Computed properties of FrK2NbO4 (I-42m)

The starting structure is a guess, made by putting other elements into another crystal's structure, with its cell estimated from like compounds, by learned potentials and a fit to DFT's volumes.

Method
Our DFT code relaxed the cell in HSE06, with our DFT code's soft PAW datasets, plane waves to 480 eV, Gaussian smearing of 0.02 eV. A copy was also relaxed with r2SCAN (our DFT code) and the machine-learned potential PET-MAD-S 1.6.

Computing times, on virtual CPUs of a shared AMD EPYC server
Method | k-points | One run
HSE06 (our DFT code) | 6×6×6 | 54 s on 6 CPUs
HSE06 (VASP) | 3×3×3 | not given
r2SCAN (our DFT code) | 6×6×6 | 59 s on 1 CPU
SCAN+rVV10 (VASP) | 6×6×6 | not given
SCAN (VASP) | 6×6×6 | not given
B3PW91 (VASP) | 3×3×3 | not given
HSE06+BSE (VASP) | 5×5×5 | not given
PET-MAD-S 1.6 | n/a | under 1 s on 1 CPU
One run is the wall time to compute the 8-atom cell from scratch, at fixed geometry with those k-points, plus any analysis of its bands, orbitals and charges, which differs between methods. Semilocal runs correct the energies, forces and stresses of HSE06 (VASP) for a coarse k-mesh, and a single run's time leaves them out. The time of a method with +BSE in its name includes its semilocal bands and screening, but not the run whose gap it borrows.

Structure
The crystal is tetragonal (I-42m). Its primitive cell in extended XYZ format, in Å:
8
Lattice="0 4.2024 -4.6151 0 4.2024 4.6151 4.6151 -4.2024 0" pbc="T T T"
O 1.52 3.152 0
O 0 5.253 1.52
O 3.095 -1.051 0
O 0 5.253 -1.52
K 2.308 2.101 -2.308
K 2.308 2.101 2.308
Nb 0 4.202 0
Fr 0 0 0

Fr has 8 O at 3.27 to 3.50 Å; K has 4 O at 2.66 Å; Nb has 4 O at 1.85 Å.

Stability
At 0 K, PBEsol in our DFT code finds no imaginary vibration at the zone centre.

Properties
Band gap (eV): HSE06 gives 5.08, r2SCAN gives 4.26
Formation energy (eV/atom): HSE06 gives −2.216, r2SCAN gives −2.367
Volume per atom (Å³): HSE06 gives 22.38, r2SCAN gives 21.97, PET-MAD-S 1.6 gives 22.15
Bulk modulus (GPa): PET-MAD-S 1.6 gives 35
Harmonic-mean electron mass (m_e): HSE06 gives 0.514, r2SCAN gives 0.522
Harmonic-mean hole mass (m_e): HSE06 gives 2.79, r2SCAN gives 2.89

In HSE06 the gap is direct; the valence edge is mainly O p; the conduction edge is mainly O s, Fr s and K s. Excitons were added by the Bethe-Salpeter equation (HSE06+BSE, in VASP), on PBEsol bands moved rigidly to the gap of HSE06. In tests, such excitons' binding energies lay up to 35% above those of published calculations. The ions are held still. In a polar crystal their screening weakens the real binding, at times severalfold if it is well under 1 eV. The equation's k-mesh and limited bands can put its refractive index 5% off, or 10% near the absorption edge. HSE06's gap is often 1 to 3 eV too narrow in a wide-gap crystal, and about 1 eV in a thin film, which puts the excitons too low by as much, and an index up to 15% too high. In HSE06+BSE, the lowest direct exciton's binding energy is 0.82 eV, the lowest bright exciton's energy is 4.26 eV and the mean refractive index at 589 nm is 1.79. The binding energy counts from the smallest direct gap, and that exciton is bright.